Relaxed surfaces of CRe6N2Os (P-6m2)

Miller indices refer to the conventional cell with roughly a = 2.8 Å, c = 16.9 Å. A slab's termination, or an adsorbate's site, needn't be the most stable one. Unless it was free, the lattice is the bulk crystal's, which may come from another functional.

A (0001) slab with N2OsRe2 beyond the crystal's formula (CN4Os2Re8), relaxed in r2SCAN:
15
Lattice="2.8292 0 0 -1.4146 2.4502 0 0 0 38.4376" pbc="T T F"
N 1.415 0.817 7.466
Re 0 1.633 8.574
Os 1.415 0.817 10.766
Re 0 1.633 12.908
N 1.415 0.817 14.267
Re 0 1.633 15.742
Re 1.415 0.817 17.829
C 0 1.633 19.219
Re 1.415 0.817 20.608
Re 0 1.633 22.696
N 1.415 0.817 24.17
Re 0 1.633 25.529
Os 1.415 0.817 27.672
Re 0 1.633 29.864
N 1.415 0.817 30.971

A (0001) slab with N2Os2Re4 beyond the crystal's formula (C2N6Os4Re16), relaxed in r2SCAN:
28
Lattice="2.8292 0 0 0 4.9004 0 0 0 38.4376" pbc="T T F"
N 1.415 0.732 7.584
Re 0 1.647 8.606
Re 1.415 4.044 8.693
Os 1.415 0.833 10.765
Os 0 3.287 10.774
Re 0 1.648 12.876
Re 1.415 4.089 12.928
N 1.415 0.821 14.283
N 0 3.275 14.278
Re 0 1.636 15.718
Re 1.415 4.09 15.747
Re 1.415 0.822 17.829
Re 0 3.272 17.828
C 0 1.636 19.219
C 1.415 4.09 19.219
Re 1.415 0.822 20.609
Re 0 3.272 20.61
Re 0 1.636 22.719
Re 1.415 4.09 22.691
N 1.415 0.821 24.155
N 0 3.275 24.16
Re 1.415 4.089 25.51
Re 0 1.648 25.562
Os 1.415 0.833 27.673
Os 0 3.287 27.663
Re 1.415 4.044 29.745
Re 0 1.647 29.832
N 1.415 0.732 30.853

A (0001) slab with CN2Re4 beyond the crystal's formula (C2N4OsRe10), relaxed in r2SCAN:
17
Lattice="2.8292 0 0 -1.4146 2.4502 0 0 0 41.2862" pbc="T T F"
N 1.415 0.817 7.464
Re 0 1.633 8.588
Re 1.415 0.817 10.796
C 0 1.633 12.175
Re 1.415 0.817 13.595
Re 0 1.633 15.689
N 1.415 0.817 17.116
Re 0 1.633 18.514
Os 1.415 0.817 20.643
Re 0 1.633 22.772
N 1.415 0.817 24.17
Re 0 1.633 25.597
Re 1.415 0.817 27.691
C 0 1.633 29.111
Re 1.415 0.817 30.49
Re 0 1.633 32.698
N 1.415 0.817 33.822
